Relaxed structures from a DFT study of Co-Si divacancy in CoSi (P213)

They can include metastable forms and reference structures, such as a clean host or a free molecule. Learned potentials proposed many of the starting structures, and made any amorphous part.

A periodic cell (63 Co and 63 Si atoms, net moment 3.6 μB), relaxed in r2SCAN:
126
Lattice="8.7646 8.7646 0 8.7646 0 8.7646 8.7646 -8.7646 0" pbc="T T T"
Si 10.23 -5.941 0.611
Co 9.395 -3.751 0.633
Co 5.011 -3.747 0.635
Co 13.799 -3.737 0.632
Co 5.035 0.637 0.641
Co 9.4 0.636 0.636
Co 13.769 0.621 0.626
Co 9.397 5.021 0.634
Si 10.225 7.344 0.636
Si 5.883 -1.509 0.681
Si 10.267 -1.507 0.684
Si 14.664 -1.498 0.687
Si 5.896 2.882 0.682
Si 10.269 2.881 0.688
Si 14.644 2.883 0.697
Si 16.077 0.649 1.45
Co 8.157 -5.991 1.543
Si 7.259 -3.709 1.494
Si 11.642 -3.715 1.494
Co 8.127 -1.561 1.55
Co 16.913 -1.536 1.548
Si 2.876 0.689 1.476
Si 7.264 0.686 1.505
Si 11.634 0.688 1.506
Si 7.263 5.075 1.503
Si 11.626 5.081 1.505
Co 12.53 -5.941 1.551
Co 3.744 -1.553 1.551
Co 12.509 -1.557 1.558
Co 8.127 2.832 1.552
Co 12.504 2.827 1.562
Co 10.31 -5.036 2.798
Co 14.707 -5.023 2.83
Co 5.939 -0.635 2.827
Co 10.327 -0.638 2.828
Co 14.698 -0.631 2.824
Co 19.084 -0.606 2.787
Co 10.32 3.744 2.836
Co 14.706 3.744 2.824
Si 9.45 -2.887 2.87
Si 13.836 -2.877 2.875
Si 5.071 1.501 2.882
Si 9.454 1.51 2.868
Si 13.831 1.501 2.878
Si 18.211 1.493 2.877
Si 9.454 5.894 2.874
Si 13.83 5.889 2.875
Co 11.591 -7.219 3.738
Si 12.456 -5.071 3.687
Co 7.209 -2.828 3.745
Co 11.592 -2.841 3.735
Co 15.981 -2.82 3.744
Si 8.072 -0.697 3.689
Si 12.455 -0.688 3.711
Si 16.849 -0.673 3.679
Co 15.969 1.55 3.745
Si 8.084 3.698 3.697
Si 12.45 3.693 3.707
Si 16.843 3.692 3.686
Co 11.583 5.948 3.746
Si 12.462 8.081 3.695
Co 7.223 1.557 3.766
Co 11.58 1.551 3.759
Co 13.788 -8.134 5.026
Co 9.397 -3.751 5.01
Co 18.162 -3.76 5.029
Co 13.784 -3.748 5.019
Co 9.38 0.609 4.977
Co 13.757 0.642 5.032
Co 18.17 0.633 5.021
Co 13.785 5.019 5.015
Si 14.651 -5.894 5.07
Si 10.276 -1.513 5.066
Si 14.646 -1.5 5.064
Si 19.033 -1.507 5.071
Si 10.241 2.826 5.131
Si 14.649 2.875 5.067
Si 19.032 2.874 5.055
Si 14.665 7.271 5.074
Co 12.5 -5.932 5.926
Co 16.888 -5.937 5.938
Si 11.637 -3.697 5.885
Si 16.023 -3.697 5.892
Co 12.508 -1.566 5.949
Co 16.89 -1.553 5.929
Co 21.282 -1.552 5.941
Si 16.018 0.683 5.882
Si 20.407 0.683 5.885
Co 16.891 2.827 5.932
Si 11.65 5.074 5.885
Si 16.027 5.078 5.889
Co 8.143 -1.539 5.963
Si 7.33 0.714 5.958
Si 11.57 0.722 5.955
Co 12.506 2.83 5.953
Co 14.712 -5.026 7.206
Co 19.096 -4.98 7.196
Co 10.314 -0.687 7.205
Co 14.7 -0.637 7.209
Co 19.078 -0.638 7.209
Co 23.489 -0.622 7.22
Si 22.574 1.505 7.249
Co 19.081 3.744 7.207
Co 14.713 3.754 7.208
Si 13.836 -2.877 7.262
Si 18.205 -2.873 7.264
Si 13.839 1.507 7.261
Si 18.211 1.506 7.257
Si 13.846 5.895 7.259
Si 18.219 5.882 7.257
Co 15.888 -7.208 8.149
Si 16.895 -5.154 8.061
Co 11.59 -2.825 8.132
Co 15.977 -2.838 8.132
Co 20.357 -2.828 8.135
Si 12.433 -0.664 8.083
Si 16.84 -0.689 8.077
Si 21.217 -0.687 8.076
Co 15.979 1.555 8.123
Co 20.351 1.556 8.126
Si 12.47 3.7 8.08
Si 16.845 3.703 8.076
Si 21.223 3.695 8.078
Co 15.994 5.985 8.125
Si 16.966 8.228 8.127
Co 11.643 1.57 8.161

A periodic cell (63 Co and 63 Si atoms, net moment 3.6 μB), relaxed in r2SCAN:
126
Lattice="8.7646 8.7646 0 8.7646 0 8.7646 8.7646 -8.7646 0" pbc="T T T"
Co 9.409 -3.771 0.647
Co 5.012 -3.746 0.629
Co 13.784 -3.748 0.634
Co 9.403 0.636 0.636
Co 13.782 0.636 0.631
Co 5.028 0.652 0.619
Co 9.396 5.021 0.636
Si 10.31 -5.954 0.702
Si 5.875 -1.507 0.674
Si 10.27 -1.511 0.683
Si 14.651 -1.501 0.681
Si 5.878 2.879 0.682
Si 10.266 2.879 0.685
Si 14.662 2.87 0.686
Si 10.274 7.4 0.695
Co 8.181 -5.997 1.549
Si 7.267 -3.702 1.501
Si 11.643 -3.692 1.502
Co 8.133 -1.562 1.55
Co 16.915 -1.529 1.533
Si 16.071 0.648 1.466
Si 7.266 0.686 1.5
Si 11.642 0.685 1.506
Co 8.123 2.829 1.55
Si 7.264 5.072 1.507
Si 11.621 5.067 1.501
Co 12.509 -5.93 1.56
Co 3.742 -1.588 1.568
Co 12.508 -1.553 1.554
Co 12.512 2.829 1.552
Co 10.341 -5.027 2.819
Co 14.688 -5.008 2.819
Co 5.926 -0.631 2.795
Co 10.318 -0.639 2.826
Co 14.703 -0.64 2.822
Si 18.281 1.445 2.817
Si 4.996 1.472 2.849
Co 10.31 3.739 2.83
Co 14.72 3.74 2.813
Si 9.453 -2.88 2.878
Si 13.829 -2.872 2.88
Co 19.065 -0.655 2.859
Si 9.445 1.504 2.874
Si 13.846 1.501 2.864
Si 9.45 5.894 2.874
Si 13.835 5.883 2.875
Si 12.424 8.127 3.639
Si 12.464 -5.07 3.703
Co 7.21 -2.824 3.741
Co 15.973 -2.824 3.741
Si 8.073 -0.688 3.692
Si 12.461 -0.684 3.702
Si 16.852 -0.682 3.684
Co 7.183 1.548 3.731
Co 11.595 1.55 3.739
Co 15.986 1.551 3.732
Si 8.07 3.692 3.694
Si 12.461 3.695 3.686
Si 16.857 3.683 3.688
Co 11.593 5.942 3.736
Co 11.564 -7.197 3.788
Co 11.594 -2.821 3.753
Co 13.774 -8.133 5.015
Co 18.165 -3.751 5.016
Co 9.4 -3.746 5.015
Co 13.781 -3.737 5.031
Co 9.396 0.63 5.007
Co 13.787 0.639 5.011
Co 18.179 0.627 5.016
Co 13.786 5.019 5.01
Si 14.647 -5.889 5.06
Si 10.272 -1.501 5.073
Si 14.646 -1.503 5.074
Si 19.038 -1.515 5.072
Si 10.264 2.862 5.067
Si 14.663 2.876 5.057
Si 19.028 2.881 5.076
Si 14.649 7.263 5.064
Co 16.887 -5.95 5.93
Co 12.517 -5.936 5.942
Si 11.64 -3.685 5.898
Si 16.024 -3.701 5.888
Co 16.891 -1.556 5.939
Co 21.28 -1.552 5.932
Co 8.136 -1.547 5.947
Si 7.257 0.679 5.876
Si 11.638 0.697 5.892
Si 16.025 0.683 5.873
Si 20.409 0.678 5.9
Co 12.517 2.845 5.913
Co 16.893 2.823 5.939
Si 11.646 5.073 5.883
Si 16.029 5.08 5.888
Co 12.5 -1.534 5.973
Co 14.71 -5.025 7.216
Co 19.09 -5.022 7.188
Co 10.296 -0.617 7.237
Co 14.708 -0.619 7.218
Co 19.08 -0.647 7.215
Co 23.48 -0.627 7.213
Si 13.825 1.515 7.247
Co 14.71 3.754 7.199
Co 19.083 3.751 7.214
Si 13.828 -2.864 7.269
Si 18.213 -2.889 7.263
Si 9.429 1.469 7.304
Si 18.218 1.502 7.26
Si 22.597 1.504 7.26
Si 13.843 5.896 7.254
Si 18.212 5.9 7.276
Co 15.995 -7.224 8.141
Si 16.868 -5.093 8.082
Co 11.58 -2.818 8.145
Co 15.98 -2.841 8.131
Co 20.362 -2.829 8.123
Si 16.844 -0.692 8.082
Si 21.229 -0.688 8.074
Co 11.592 1.608 8.066
Co 15.965 1.555 8.123
Co 20.357 1.553 8.129
Si 12.471 3.694 8.067
Si 16.841 3.703 8.079
Si 21.223 3.697 8.082
Co 15.98 5.955 8.137
Si 16.908 8.143 8.14
Si 12.396 -0.626 8.155

A periodic cell (63 Co and 63 Si atoms, net moment 4 μB), relaxed in r2SCAN:
126
Lattice="8.7646 8.7646 0 8.7646 0 8.7646 8.7646 -8.7646 0" pbc="T T T"
Co 13.78 -3.752 0.619
Co 5.021 -3.745 0.638
Co 9.389 -3.742 0.639
Co 9.399 0.638 0.638
Co 13.779 0.639 0.628
Si 5.854 2.843 0.614
Co 9.406 5.026 0.634
Si 10.242 7.318 0.648
Si 10.251 -5.874 0.691
Si 5.888 -1.5 0.681
Si 10.269 -1.509 0.682
Si 14.645 -1.502 0.675
Co 5.036 0.622 0.655
Si 10.275 2.883 0.681
Si 14.658 2.875 0.688
Co 12.507 -5.953 1.541
Si 7.254 -3.694 1.508
Si 11.64 -3.713 1.491
Co 12.507 -1.561 1.547
Co 16.911 -1.531 1.535
Si 2.887 0.683 1.494
Si 7.257 0.681 1.501
Si 11.645 0.69 1.504
Si 16.068 0.652 1.463
Co 8.141 2.816 1.542
Co 12.507 2.838 1.549
Si 7.259 5.056 1.496
Si 11.632 5.086 1.496
Co 8.151 -5.982 1.559
Co 8.129 -1.558 1.556
Co 3.756 -1.543 1.563
Co 10.309 -5.02 2.831
Co 14.697 -5.035 2.8
Co 5.936 -0.643 2.831
Co 10.32 -0.633 2.824
Co 14.709 -0.639 2.81
Co 19.074 -0.601 2.789
Co 10.32 3.745 2.828
Co 14.714 3.739 2.827
Si 9.45 -2.876 2.88
Si 13.834 -2.886 2.863
Si 5.065 1.501 2.877
Si 9.454 1.506 2.884
Si 13.842 1.507 2.854
Si 18.204 1.501 2.901
Si 9.453 5.895 2.87
Si 13.832 5.881 2.877
Si 12.459 -5.073 3.687
Co 7.206 -2.823 3.748
Co 11.594 -2.831 3.743
Co 15.977 -2.828 3.726
Si 8.084 -0.686 3.699
Si 12.456 -0.694 3.684
Si 16.841 -0.676 3.689
Co 7.212 1.552 3.741
Co 15.963 1.554 3.748
Si 8.075 3.696 3.686
Si 12.464 3.697 3.695
Si 16.829 3.696 3.709
Co 11.588 5.95 3.742
Si 12.456 8.083 3.7
Co 11.584 -7.217 3.752
Co 11.604 1.558 3.757
Co 13.782 -8.127 5.021
Co 13.785 -3.753 5.008
Co 9.4 -3.745 5.02
Co 18.164 -3.746 5.016
Co 9.411 0.63 5.021
Co 13.757 0.618 4.966
Co 18.142 0.633 5.037
Co 13.779 5.008 5.025
Si 14.652 -5.891 5.06
Si 10.283 -1.495 5.069
Si 14.653 -1.504 5.057
Si 19.025 -1.506 5.07
Si 14.62 2.822 5.128
Si 10.267 2.866 5.075
Si 19.028 2.876 5.07
Si 14.655 7.262 5.079
Co 12.507 -5.934 5.933
Co 16.888 -5.941 5.929
Si 11.644 -3.689 5.887
Si 16.018 -3.705 5.877
Co 16.88 -1.571 5.943
Co 21.268 -1.551 5.934
Co 8.14 -1.543 5.95
Co 12.528 -1.543 5.947
Si 7.264 0.681 5.88
Si 15.951 0.716 5.915
Si 20.401 0.684 5.89
Co 12.502 2.838 5.923
Si 11.639 5.065 5.891
Si 16.032 5.087 5.887
Si 11.702 0.723 5.953
Co 16.884 2.824 5.963
Co 14.707 -5.03 7.212
Co 19.088 -5.028 7.206
Co 14.707 -0.653 7.207
Co 10.305 -0.618 7.227
Co 19.079 -0.641 7.213
Co 23.479 -0.626 7.215
Co 14.719 3.798 7.186
Co 19.091 3.753 7.209
Si 13.832 -2.886 7.257
Si 18.219 -2.883 7.258
Si 9.41 1.467 7.292
Si 18.222 1.506 7.263
Si 22.595 1.507 7.255
Si 13.832 5.906 7.261
Si 18.219 5.892 7.261
Si 12.509 3.622 8.044
Co 15.994 -7.223 8.142
Si 16.854 -5.087 8.081
Co 11.6 -2.799 8.123
Co 15.973 -2.828 8.125
Co 20.359 -2.835 8.128
Si 16.836 -0.684 8.079
Si 21.224 -0.688 8.076
Si 12.478 -0.602 8.056
Co 15.992 1.55 8.135
Co 20.36 1.556 8.125
Si 16.841 3.703 8.083
Si 21.227 3.704 8.078
Co 15.981 5.956 8.144
Si 16.907 8.145 8.137
Co 11.5 1.569 8.175

A periodic cell (63 Co and 63 Si atoms, net moment 4.2 μB), relaxed in r2SCAN:
126
Lattice="8.7646 8.7646 0 8.7646 0 8.7646 8.7646 -8.7646 0" pbc="T T T"
Co 5.016 -3.75 0.63
Co 9.401 -3.735 0.638
Co 13.788 -3.744 0.635
Co 5.022 0.644 0.625
Co 9.395 0.627 0.636
Co 13.775 0.634 0.648
Si 14.635 2.837 0.609
Co 9.39 5.013 0.631
Si 10.234 7.297 0.647
Si 10.261 -5.873 0.681
Si 5.883 -1.505 0.677
Si 10.28 -1.498 0.686
Si 14.647 -1.496 0.682
Si 5.89 2.882 0.685
Si 10.26 2.881 0.696
Co 12.505 -5.931 1.541
Si 7.256 -3.707 1.495
Si 11.64 -3.691 1.499
Co 3.743 -1.56 1.544
Co 16.917 -1.538 1.545
Si 2.89 0.685 1.491
Si 7.258 0.687 1.502
Si 11.635 0.682 1.505
Si 16.065 0.653 1.45
Co 12.516 2.805 1.544
Si 7.257 5.068 1.511
Si 11.634 5.063 1.49
Co 8.166 -5.981 1.554
Co 8.125 -1.555 1.553
Co 12.515 -1.547 1.567
Co 8.123 2.828 1.56
Co 10.318 -5.02 2.829
Co 14.702 -5.025 2.834
Co 5.945 -0.637 2.82
Co 10.309 -0.636 2.837
Co 14.703 -0.636 2.817
Co 19.087 -0.6 2.779
Co 10.32 3.745 2.831
Co 14.704 3.728 2.794
Si 9.448 -2.875 2.879
Si 13.834 -2.881 2.876
Si 5.069 1.512 2.86
Si 9.442 1.504 2.886
Si 13.841 1.5 2.872
Si 18.215 1.499 2.889
Si 9.456 5.892 2.874
Si 13.833 5.879 2.865
Si 12.465 -5.069 3.692
Co 7.207 -2.835 3.737
Co 11.594 -2.828 3.744
Co 15.976 -2.816 3.738
Si 8.069 -0.688 3.708
Si 12.456 -0.681 3.7
Si 16.855 -0.672 3.68
Co 15.977 1.548 3.741
Co 7.197 1.555 3.747
Si 8.069 3.695 3.709
Si 12.46 3.69 3.689
Si 16.837 3.697 3.688
Co 11.588 5.946 3.743
Si 12.458 8.067 3.685
Co 11.601 -7.213 3.757
Co 11.586 1.554 3.752
Co 13.764 -8.148 4.965
Co 13.779 -3.755 5.024
Co 9.398 -3.745 5.022
Co 18.172 -3.743 5.017
Co 9.373 0.631 5.03
Co 13.781 0.64 5.017
Co 18.181 0.627 5.026
Co 13.782 5.009 5.006
Si 14.626 -5.939 5.135
Si 10.262 -1.503 5.068
Si 14.649 -1.504 5.067
Si 19.046 -1.499 5.072
Si 10.259 2.865 5.08
Si 14.653 2.874 5.059
Si 19.032 2.871 5.064
Si 14.664 7.262 5.068
Co 12.503 -5.934 5.925
Co 16.888 -5.938 5.944
Si 11.641 -3.695 5.891
Si 16.034 -3.689 5.88
Co 16.898 -1.55 5.931
Co 12.497 -1.546 5.94
Co 21.306 -1.548 5.943
Si 7.19 0.722 5.925
Si 11.629 0.69 5.893
Si 16.026 0.682 5.88
Si 20.472 0.713 5.942
Co 12.506 2.823 5.945
Co 16.887 2.83 5.93
Si 11.644 5.072 5.887
Si 16.019 5.071 5.887
Co 8.124 -1.56 5.97
Co 14.721 -4.964 7.191
Co 19.085 -5.013 7.209
Co 23.492 -0.655 7.224
Co 10.308 -0.623 7.23
Co 14.695 -0.635 7.205
Co 19.086 -0.629 7.208
Co 14.702 3.744 7.208
Co 19.1 3.733 7.204
Si 13.825 -2.868 7.261
Si 18.219 -2.873 7.259
Si 9.412 1.465 7.307
Si 13.833 1.505 7.252
Si 18.202 1.502 7.253
Si 13.841 5.881 7.259
Si 18.221 5.88 7.26
Si 21.256 -0.616 8.047
Si 21.287 3.632 8.045
Co 16.024 -7.24 8.142
Si 16.848 -5.092 8.087
Co 11.591 -2.838 8.13
Co 15.976 -2.826 8.136
Co 20.369 -2.802 8.121
Si 12.445 -0.682 8.088
Si 16.84 -0.685 8.074
Co 15.973 1.553 8.123
Co 20.306 1.578 8.146
Si 12.461 3.703 8.076
Si 16.842 3.691 8.075
Co 15.984 5.961 8.137
Si 16.91 8.149 8.147
Co 11.547 1.555 8.155

A periodic cell (63 Co and 63 Si atoms, net moment 4.3 μB), relaxed in r2SCAN:
126
Lattice="8.7646 8.7646 0 8.7646 0 8.7646 8.7646 -8.7646 0" pbc="T T T"
Co 5.018 -3.754 0.627
Co 13.778 -3.759 0.643
Co 9.394 -3.743 0.644
Co 5.006 0.625 0.572
Co 13.779 0.64 0.633
Co 9.398 5.017 0.637
Si 10.263 -5.882 0.681
Si 5.891 -1.504 0.675
Si 10.261 -1.5 0.685
Si 14.644 -1.503 0.682
Co 9.374 0.642 0.65
Si 5.86 2.825 0.743
Si 10.265 2.878 0.691
Si 14.657 2.872 0.679
Si 10.245 7.327 0.651
Co 8.155 -5.981 1.546
Co 12.503 -5.932 1.544
Si 7.251 -3.699 1.497
Si 11.639 -3.697 1.507
Co 16.917 -1.524 1.537
Si 7.189 0.718 1.533
Si 11.634 0.687 1.506
Si 16.065 0.651 1.463
Si 7.268 5.081 1.5
Si 11.636 5.083 1.5
Co 8.114 -1.566 1.561
Co 12.501 -1.55 1.55
Co 3.772 -1.546 1.552
Si 2.982 0.71 1.566
Co 8.121 2.825 1.58
Co 12.509 2.833 1.552
Co 10.327 -5.032 2.821
Co 14.718 -4.968 2.801
Co 5.946 -0.653 2.831
Co 10.317 -0.64 2.831
Co 14.7 -0.636 2.818
Co 19.088 -0.594 2.783
Co 14.71 3.739 2.818
Co 10.328 3.756 2.83
Si 9.455 -2.878 2.878
Si 13.828 -2.864 2.876
Si 9.46 1.506 2.878
Si 13.839 1.503 2.864
Si 18.2 1.493 2.88
Si 9.464 5.905 2.871
Si 13.835 5.88 2.874
Si 12.515 -5.131 3.664
Co 7.212 -2.826 3.744
Co 11.597 -2.838 3.745
Co 15.982 -2.812 3.742
Si 8.074 -0.686 3.698
Si 12.459 -0.688 3.696
Si 16.85 -0.672 3.679
Co 11.599 1.555 3.742
Co 15.972 1.552 3.742
Si 8.079 3.704 3.699
Si 12.463 3.703 3.694
Si 16.84 3.693 3.693
Co 11.603 5.973 3.738
Si 12.494 8.142 3.671
Co 11.541 -7.193 3.762
Co 7.23 1.551 3.752
Co 13.788 -8.14 5.036
Si 14.622 -5.92 4.995
Co 9.396 -3.748 5.014
Co 13.782 -3.748 5.009
Co 18.177 -3.737 5.013
Co 9.402 0.632 5.017
Co 13.781 0.638 5.013
Co 18.168 0.621 5.024
Co 13.786 5.019 5.018
Si 10.271 -1.511 5.065
Si 14.649 -1.505 5.061
Si 19.046 -1.502 5.072
Si 10.273 2.873 5.069
Si 14.654 2.878 5.067
Si 19.022 2.879 5.075
Si 14.662 7.264 5.073
Co 12.513 -5.963 5.926
Co 16.907 -5.954 5.924
Si 11.642 -3.707 5.877
Si 16.026 -3.709 5.875
Co 12.5 -1.555 5.938
Co 16.894 -1.557 5.932
Si 7.26 0.679 5.877
Si 11.641 0.692 5.893
Si 16.021 0.684 5.882
Si 20.404 0.678 5.89
Co 12.505 2.828 5.938
Co 16.887 2.827 5.94
Si 11.642 5.075 5.883
Si 16.023 5.075 5.896
Co 8.142 -1.551 5.954
Co 21.287 -1.546 5.951
Co 14.705 -5.041 7.185
Co 19.082 -5.021 7.208
Si 13.831 -2.888 7.249
Co 10.307 -0.616 7.228
Co 14.706 -0.641 7.197
Co 19.073 -0.638 7.221
Co 23.479 -0.631 7.215
Si 13.839 1.509 7.24
Co 14.706 3.742 7.215
Co 19.085 3.743 7.21
Si 18.212 -2.88 7.258
Si 9.419 1.468 7.31
Si 18.206 1.504 7.269
Si 22.597 1.503 7.264
Si 13.84 5.885 7.262
Si 18.212 5.883 7.263
Co 15.998 -7.226 8.141
Si 16.851 -5.083 8.075
Co 11.586 -2.828 8.128
Co 15.972 -2.843 8.117
Co 20.358 -2.828 8.128
Si 12.444 -0.688 8.076
Si 16.834 -0.688 8.086
Si 21.221 -0.681 8.081
Co 15.969 1.556 8.125
Co 20.348 1.555 8.134
Si 12.466 3.693 8.074
Si 16.831 3.696 8.089
Si 21.226 3.693 8.072
Co 15.979 5.955 8.138
Si 16.908 8.141 8.137
Co 11.559 1.554 8.171

A periodic cell (63 Co and 63 Si atoms, net moment 2.8 μB), relaxed in r2SCAN:
126
Lattice="8.7646 8.7646 0 8.7646 0 8.7646 8.7646 -8.7646 0" pbc="T T T"
Si 10.229 -5.935 0.599
Co 9.385 -3.753 0.632
Co 5.014 -3.747 0.642
Co 13.794 -3.733 0.629
Co 5.043 0.636 0.642
Co 9.401 0.631 0.637
Co 13.761 0.628 0.636
Co 9.401 5.006 0.643
Si 10.238 7.296 0.65
Si 5.899 -1.509 0.694
Si 10.268 -1.507 0.685
Si 14.656 -1.491 0.672
Si 5.896 2.881 0.681
Si 10.266 2.864 0.703
Si 14.642 2.884 0.695
Co 8.157 -5.992 1.548
Co 12.521 -5.938 1.543
Si 7.259 -3.698 1.504
Si 11.636 -3.708 1.49
Co 16.917 -1.531 1.531
Si 16.067 0.646 1.453
Si 2.892 0.682 1.488
Si 7.267 0.682 1.506
Si 11.629 0.691 1.519
Si 7.261 5.076 1.499
Si 11.629 5.068 1.515
Co 3.754 -1.562 1.559
Co 8.139 -1.551 1.57
Co 12.498 -1.549 1.564
Co 8.126 2.824 1.556
Co 12.5 2.823 1.575
Co 10.31 -5.037 2.793
Co 14.703 -5.02 2.821
Co 5.957 -0.63 2.836
Co 14.691 -0.629 2.818
Co 19.086 -0.61 2.779
Co 10.312 3.733 2.847
Co 14.711 3.743 2.825
Si 9.443 -2.892 2.873
Si 13.828 -2.872 2.868
Co 10.303 -0.623 2.853
Si 5.07 1.504 2.877
Si 9.411 1.467 2.927
Si 13.832 1.502 2.875
Si 18.214 1.49 2.872
Si 9.45 5.889 2.873
Si 13.845 5.894 2.881
Co 11.592 -7.219 3.735
Si 12.453 -5.071 3.683
Co 11.581 -2.838 3.733
Co 15.971 -2.809 3.729
Si 12.434 -0.678 3.718
Si 16.849 -0.672 3.671
Co 15.97 1.548 3.742
Si 8.077 3.697 3.7
Si 12.453 3.692 3.71
Si 16.842 3.692 3.687
Co 11.59 5.949 3.739
Si 12.468 8.081 3.694
Co 7.22 -2.813 3.753
Si 8.141 -0.622 3.771
Co 7.226 1.534 3.766
Co 11.538 1.557 3.8
Co 13.783 -8.13 5.015
Co 9.395 -3.762 5.012
Co 13.77 -3.738 5.008
Co 18.165 -3.732 5.017
Si 10.237 -1.483 5.038
Co 13.759 0.648 5.021
Co 18.172 0.63 5.017
Co 13.791 5.024 5.014
Si 14.648 -5.882 5.061
Si 14.641 -1.494 5.057
Si 19.033 -1.507 5.066
Si 14.655 2.879 5.067
Si 19.032 2.87 5.056
Si 14.673 7.278 5.073
Si 10.221 2.826 5.155
Co 12.502 -5.932 5.925
Co 16.834 -5.88 5.889
Si 11.627 -3.694 5.883
Si 16.009 -3.679 5.877
Co 12.508 -1.568 5.94
Co 8.157 -1.529 5.937
Co 16.887 -1.548 5.926
Co 21.281 -1.549 5.935
Si 7.405 0.692 5.906
Si 11.568 0.713 5.945
Si 16.021 0.683 5.88
Si 20.409 0.685 5.883
Co 12.521 2.833 5.946
Co 16.893 2.825 5.933
Si 11.647 5.076 5.875
Si 16.031 5.08 5.893
Co 9.43 1.407 7.141
Co 14.703 -5.012 7.208
Co 19.105 -4.958 7.203
Co 10.38 -0.753 7.218
Co 14.704 -0.639 7.207
Co 19.081 -0.637 7.207
Co 23.49 -0.617 7.197
Si 22.59 1.502 7.239
Co 19.082 3.737 7.21
Co 14.713 3.755 7.209
Si 13.838 -2.878 7.26
Si 18.205 -2.868 7.261
Si 13.839 1.5 7.255
Si 18.215 1.504 7.259
Si 13.854 5.906 7.254
Si 18.22 5.873 7.26
Si 16.887 -5.158 8.061
Co 11.607 -2.847 8.139
Co 15.978 -2.831 8.134
Co 20.362 -2.817 8.13
Si 12.47 -0.693 8.097
Si 16.843 -0.69 8.079
Si 21.227 -0.681 8.071
Co 15.979 1.554 8.123
Co 20.357 1.555 8.128
Si 12.472 3.706 8.079
Si 16.846 3.7 8.078
Si 21.227 3.69 8.078
Co 16 5.981 8.124
Si 16.967 8.214 8.105
Co 15.888 -7.212 8.166
Co 11.647 1.551 8.165

A periodic cell (63 Co and 63 Si atoms, net moment 3.1 μB), relaxed in r2SCAN:
126
Lattice="8.7646 8.7646 0 8.7646 0 8.7646 8.7646 -8.7646 0" pbc="T T T"
Co 5.02 -3.751 0.632
Co 13.8 -3.729 0.62
Co 9.4 0.636 0.636
Co 13.786 0.639 0.626
Co 5.05 0.65 0.613
Co 9.396 5.015 0.63
Co 9.418 -3.783 0.656
Si 5.884 -1.504 0.674
Si 10.27 -1.511 0.683
Si 14.652 -1.496 0.678
Si 5.899 2.891 0.673
Si 10.267 2.879 0.683
Si 14.667 2.868 0.688
Si 10.263 7.408 0.685
Si 10.336 -5.997 0.752
Si 7.274 -3.708 1.506
Si 11.648 -3.695 1.498
Co 8.13 -1.56 1.547
Co 12.508 -1.549 1.548
Co 16.906 -1.545 1.534
Si 16.087 0.649 1.477
Si 7.252 0.691 1.499
Si 11.643 0.687 1.502
Si 7.26 5.067 1.502
Si 11.619 5.064 1.497
Co 8.183 -5.991 1.568
Co 12.561 -5.844 1.557
Co 3.753 -1.61 1.564
Co 8.125 2.83 1.551
Co 12.513 2.829 1.551
Co 2.753 0.754 1.656
Co 14.695 -5.01 2.828
Co 5.937 -0.641 2.814
Co 10.318 -0.636 2.824
Co 14.7 -0.642 2.822
Si 4.97 1.465 2.825
Co 10.31 3.736 2.831
Co 14.72 3.738 2.818
Co 10.339 -5.025 2.85
Si 9.454 -2.876 2.877
Si 13.821 -2.88 2.877
Co 19.028 -0.724 2.891
Si 9.445 1.504 2.873
Si 13.85 1.5 2.861
Si 18.385 1.49 2.888
Si 9.427 5.864 2.883
Si 13.839 5.883 2.882
Si 12.416 8.125 3.62
Si 12.43 -5.09 3.724
Co 7.216 -2.829 3.744
Co 11.592 -2.81 3.749
Co 15.96 -2.833 3.747
Si 8.075 -0.688 3.691
Si 12.463 -0.68 3.698
Si 16.843 -0.695 3.694
Co 7.179 1.542 3.732
Co 15.992 1.544 3.731
Co 11.597 1.552 3.74
Si 8.063 3.683 3.7
Si 12.461 3.693 3.689
Si 16.86 3.682 3.694
Co 11.587 5.931 3.743
Co 13.727 -8.13 4.971
Si 14.623 -5.899 5.044
Co 9.41 -3.754 5.013
Co 18.156 -3.765 5.027
Co 13.772 -3.737 5.032
Co 9.397 0.635 5.006
Co 13.792 0.641 5.01
Co 18.185 0.645 5.012
Si 19.096 2.812 5.003
Co 13.785 5.018 5.012
Si 10.269 -1.5 5.07
Si 14.644 -1.505 5.075
Si 19.03 -1.518 5.083
Si 10.265 2.862 5.075
Si 14.67 2.875 5.056
Si 14.651 7.267 5.059
Si 20.369 0.724 5.849
Co 16.878 -5.953 5.934
Co 12.495 -5.947 5.915
Si 11.633 -3.675 5.895
Si 16.015 -3.706 5.893
Co 16.89 -1.561 5.946
Co 8.136 -1.544 5.945
Co 21.274 -1.541 5.924
Si 7.257 0.682 5.872
Si 11.644 0.697 5.887
Si 16.026 0.682 5.878
Co 12.522 2.844 5.922
Co 16.909 2.821 5.926
Si 11.641 5.074 5.886
Si 16.04 5.076 5.884
Co 12.499 -1.531 5.971
Co 14.701 -5.033 7.208
Co 19.088 -5.024 7.203
Co 10.296 -0.61 7.225
Co 14.703 -0.629 7.212
Co 19.079 -0.636 7.214
Co 23.477 -0.616 7.198
Si 13.84 1.513 7.246
Si 22.593 1.505 7.247
Co 19.095 3.744 7.195
Co 14.717 3.76 7.191
Si 13.843 5.906 7.244
Si 13.823 -2.866 7.271
Si 18.21 -2.893 7.271
Si 9.429 1.478 7.296
Si 18.217 1.509 7.261
Si 18.213 5.892 7.264
Co 15.998 -7.227 8.145
Si 16.869 -5.1 8.093
Co 11.57 -2.81 8.142
Co 15.979 -2.846 8.134
Co 20.36 -2.818 8.118
Si 16.841 -0.689 8.079
Si 21.224 -0.672 8.061
Co 11.601 1.608 8.054
Co 15.979 1.56 8.116
Co 20.358 1.562 8.128
Si 12.471 3.719 8.062
Si 16.851 3.703 8.066
Si 21.224 3.702 8.08
Co 15.981 5.958 8.129
Si 16.908 8.142 8.141
Si 12.396 -0.616 8.159
